Relaxed surfaces of ZnMgAs2 (P212121)

Miller indices refer to the conventional cell with roughly a = 5.6 Å, b = 7.5 Å, c = 7.7 Å. A slab's termination, or an adsorbate's site, needn't be the most stable one. Unless it was free, the lattice is the bulk crystal's, which may come from another functional.

A (001) slab (16 As, 8 Mg and 8 Zn atoms), relaxed in r2SCAN+rVV10:
32
Lattice="5.634 0 0 0 7.5827 0 0 0 28.32" pbc="T T F"
As 3.633 0.332 7.529
Mg 2.95 2.72 7.55
As 4.874 4.411 7.659
Zn 5.605 6.605 8.03
As 0.921 3.266 9.011
As 2.068 7.079 9.229
Zn 3.04 4.791 9.453
Mg 5.205 1.177 9.615
Mg 0.122 4.765 10.973
Zn 2.557 0.89 11.274
As 3.564 3.183 11.466
As 4.715 7.079 11.563
As 1.89 4.286 12.881
As 0.716 0.575 13.033
Zn 5.431 2.897 13.225
Mg 2.932 6.595 13.457
Mg 2.702 2.804 14.863
Zn 0.203 6.689 15.095
As 4.918 4.366 15.287
As 3.743 0.495 15.439
As 0.919 3.288 16.757
As 2.07 6.974 16.854
Zn 3.077 4.681 17.046
Mg 5.512 0.973 17.347
Mg 0.429 4.968 18.705
Zn 2.594 1 18.867
As 3.566 3.288 19.091
As 4.713 7.058 19.309
Zn 0.029 2.814 20.29
As 0.76 0.62 20.661
As 2.001 4.123 20.791
Mg 2.684 6.511 20.77

A (010) slab (16 As, 8 Mg and 8 Zn atoms), relaxed in r2SCAN+rVV10:
32
Lattice="5.634 0 0 0 7.6867 0 0 0 27.6617" pbc="T T F"
As 0.979 3.382 7.292
As 3.583 0.803 7.372
Mg 2.66 5.307 7.638
Zn 5.265 6.856 8.052
As 4.976 4.524 8.806
As 1.883 7.411 8.825
Zn 2.85 2.758 8.896
Mg 5.624 1.695 9.092
Mg 2.963 6.471 10.988
Zn 0.264 4.793 11.131
As 2.115 3 11.328
As 4.768 0.646 11.393
As 3.761 4.456 12.413
As 0.763 6.9 12.524
Zn 2.697 0.976 12.81
Mg 5.563 2.58 12.947
Mg 2.746 5.107 14.714
Zn 5.513 6.71 14.852
As 3.58 0.786 15.138
As 0.944 3.231 15.249
As 4.932 4.687 16.334
As 1.951 7.041 16.269
Zn 3.081 2.894 16.531
Mg 0.146 1.215 16.674
Mg 2.807 5.991 18.57
As 4.7 0.275 18.837
Zn 0.033 4.928 18.765
As 2.159 3.163 18.855
Zn 2.448 0.831 19.61
Mg 5.477 2.38 20.024
As 0.766 6.884 20.29
As 3.796 4.305 20.369

A (102) slab (32 As, 16 Mg and 16 Zn atoms), relaxed in r2SCAN+rVV10:
64
Lattice="7.5827 0 0 0 13.64 0 0 0 26.0065" pbc="T T F"
As 3.484 1.929 7.26
Mg 2.655 13.176 7.444
As 0.582 8.934 7.486
Zn 1.038 6.603 7.893
Zn 2.807 9.732 7.949
As 0.26 12.543 7.927
Mg 1.188 2.833 8.039
As 4.492 7.929 8.079
As 3.266 5.876 8.254
Zn 6.595 10.519 8.468
Mg 4.747 3.68 8.659
As 7.121 4.826 8.682
As 4.37 11.546 8.663
As 6.997 0.962 8.767
Zn 4.557 0.608 9.108
Mg 6.654 7.635 9.458
Mg 2.768 8.066 10.186
Mg 0.747 11.873 10.511
Zn 2.951 5.093 10.65
Zn 0.925 1.588 10.688
As 3.147 10.756 10.681
As 0.609 4.195 10.811
As 3.207 1.03 11.306
As 4.397 3.173 11.339
As 0.577 7.798 11.602
As 6.956 9.921 11.758
Mg 4.745 12.491 11.821
As 4.412 6.718 11.938
As 7.064 0.08 12.003
Zn 6.738 5.867 12.244
Zn 4.586 9.275 12.233
Mg 6.636 2.682 12.565
Mg 2.844 3.493 13.441
Zn 2.947 0.308 13.762
Zn 0.795 10.541 13.773
As 3.273 6.095 14.003
As 0.621 13.097 14.069
Mg 0.954 7.324 14.185
As 3.165 9.894 14.248
As 4.369 12.018 14.405
As 0.605 3.002 14.667
As 6.998 5.145 14.701
As 4.4 1.98 15.195
Zn 4.717 4.587 15.319
As 6.939 9.059 15.325
Zn 6.742 1.082 15.357
Mg 4.538 7.943 15.496
Mg 6.559 11.749 15.82
Mg 2.862 12.181 16.549
Zn 0.766 5.567 16.899
As 3.206 5.214 17.24
As 3.33 1.349 17.324
Mg 0.955 2.496 17.347
As 0.579 8.269 17.343
Zn 2.804 9.297 17.539
As 7.057 0.299 17.753
As 0.701 11.886 17.928
Mg 4.979 3.342 17.967
As 4.051 7.272 18.079
Zn 6.598 10.084 18.057
Zn 4.829 13.213 18.114
As 4.373 10.881 18.52
Mg 6.446 6.639 18.562
As 7.275 4.246 18.747

A (111) slab (48 As, 24 Mg and 24 Zn atoms), relaxed in r2SCAN+rVV10 with the first 38 atoms held:
96
Lattice="9.5303 0 0 2.8691 17.68 0 0 0 26.0531" pbc="T T F"
Zn 10.059 4.714 10.962
Zn 6.728 13.554 10.962
Mg 1.809 0.245 11.098
Zn 3.773 2.385 11.058
Mg 8.009 9.085 11.098
Zn 9.973 11.225 11.058
Mg 2.136 7.103 11.339
Mg 8.336 15.943 11.339
As 9.097 6.867 11.878
As 5.766 15.707 11.878
Zn 8.309 1.049 12.222
Mg 7.029 5.326 12.201
Zn 4.979 9.889 12.222
Mg 3.698 14.166 12.201
As 5.754 1.53 12.488
As 2.424 10.37 12.488
As 5.381 7.459 12.687
As 11.581 16.299 12.687
As 9.657 3.158 12.885
As 6.326 11.998 12.885
As 2.258 1.969 13.041
As 8.458 10.809 13.041
As 3.249 6.761 13.662
As 9.449 15.601 13.662
As 5.941 3.593 13.79
Mg 3.371 4.179 13.835
As 2.61 12.433 13.79
Mg 9.571 13.019 13.835
Zn 1.735 8.706 14.231
Zn 7.934 17.546 14.231
As 9.283 7.042 14.31
As 5.953 15.882 14.31
Zn 6.728 7.049 14.86
Zn 3.398 15.889 14.86
Mg 8.009 2.581 14.995
Zn 9.973 4.721 14.956
Mg 4.679 11.421 14.995
Zn 6.642 13.561 14.956
As 2.998 4.46 7.647
As 9.048 13.642 7.714
Mg 5.212 5.598 7.841
Mg 1.534 6.462 8.073
Zn 9.614 15.968 8.052
Mg 10.839 12.008 8.317
Mg 7.137 12.085 8.465
As 11.943 16.709 8.535
Mg 1.45 2.673 8.636
As 8.972 4.914 8.711
As 6.049 7.933 8.692
As 5.346 13.858 8.791
Zn 4.824 16.19 8.757
As 3.199 0.614 8.897
Zn 8.383 7.374 8.863
As 9.691 9.638 9
As 2.396 8.564 9.101
As 8.348 17.563 9.24
As 6.724 4.498 9.628
As 3.233 13.147 9.744
As 9.191 1.146 9.786
As 6.018 10.114 9.77
Mg 6.729 1.953 9.918
Mg 3.514 10.623 10.064
As 3.207 4.703 10.196
As 9.222 13.545 10.263
Zn 11.332 15.157 10.331
Zn 5.181 6.457 10.451
Mg 2.313 0.545 15.308
Mg 8.448 9.397 15.311
As 9.174 0.385 15.852
As 5.775 9.185 15.906
Zn 4.86 3.51 16.093
Mg 3.508 7.736 16.096
Zn 11.056 12.309 16.08
Mg 9.761 16.631 16.089
As 5.291 1.13 16.516
As 2.424 4.043 16.484
As 1.976 9.943 16.544
As 8.649 12.919 16.494
As 6.305 5.4 16.645
As 2.944 14.228 16.604
As 8.398 4.245 17.075
As 5.055 13.131 17.08
Mg 6.523 15.397 17.384
Mg 9.788 6.532 17.472
Zn 1.639 1.941 17.677
Zn 7.407 1.918 17.717
Zn 4.081 10.83 17.735
Zn 7.888 10.877 17.736
As 3.385 0.286 17.815
As 9.549 9.129 17.78
As 2.729 6.032 17.973
As 9.005 14.909 17.991
Zn 11.413 15.707 18.165
As 9.192 0.454 18.375
Mg 5.241 6.884 18.411
As 5.927 9.455 18.412

A (001) slab (24 As, 12 Mg and 12 Zn atoms), relaxed in r2SCAN+rVV10 with the first 20 atoms held:
48
Lattice="5.634 0 0 0 7.5827 0 0 0 36.0067" pbc="T T F"
Zn 5.441 2.919 13.217
Mg 2.924 6.599 13.473
Mg 2.709 2.808 14.847
Zn 0.193 6.71 15.103
As 4.904 4.387 15.281
As 3.732 0.504 15.445
As 0.915 3.287 16.718
As 2.087 6.987 16.883
Zn 3.01 4.664 17.06
Mg 5.526 0.984 17.317
Mg 0.107 4.775 18.69
Zn 2.624 0.872 18.946
As 3.547 3.195 19.124
As 4.718 7.079 19.289
As 1.901 4.295 20.561
As 0.73 0.596 20.726
Zn 5.441 2.919 20.904
Mg 2.924 6.599 21.16
Mg 2.709 2.808 22.533
Zn 0.193 6.71 22.79
As 3.634 0.34 7.538
Mg 2.952 2.728 7.546
As 4.875 4.421 7.66
Zn 5.606 6.615 8.032
As 0.921 3.268 9.006
As 2.067 7.085 9.236
Zn 3.034 4.796 9.452
Mg 5.2 1.183 9.625
Mg 0.12 4.777 10.961
Zn 2.559 0.891 11.283
As 3.565 3.189 11.464
As 4.715 7.085 11.579
As 1.89 4.298 12.871
As 0.718 0.588 13.042
As 4.916 4.379 22.965
As 3.744 0.506 23.136
As 0.919 3.294 24.428
As 2.069 6.98 24.543
Zn 3.075 4.683 24.724
Mg 5.514 0.986 25.046
Mg 0.434 4.975 26.381
Zn 2.6 1.004 26.554
As 3.566 3.294 26.771
As 4.713 7.059 27.001
Zn 0.028 2.823 27.975
As 0.759 0.629 28.347
As 2 4.131 28.468
Mg 2.682 6.52 28.461
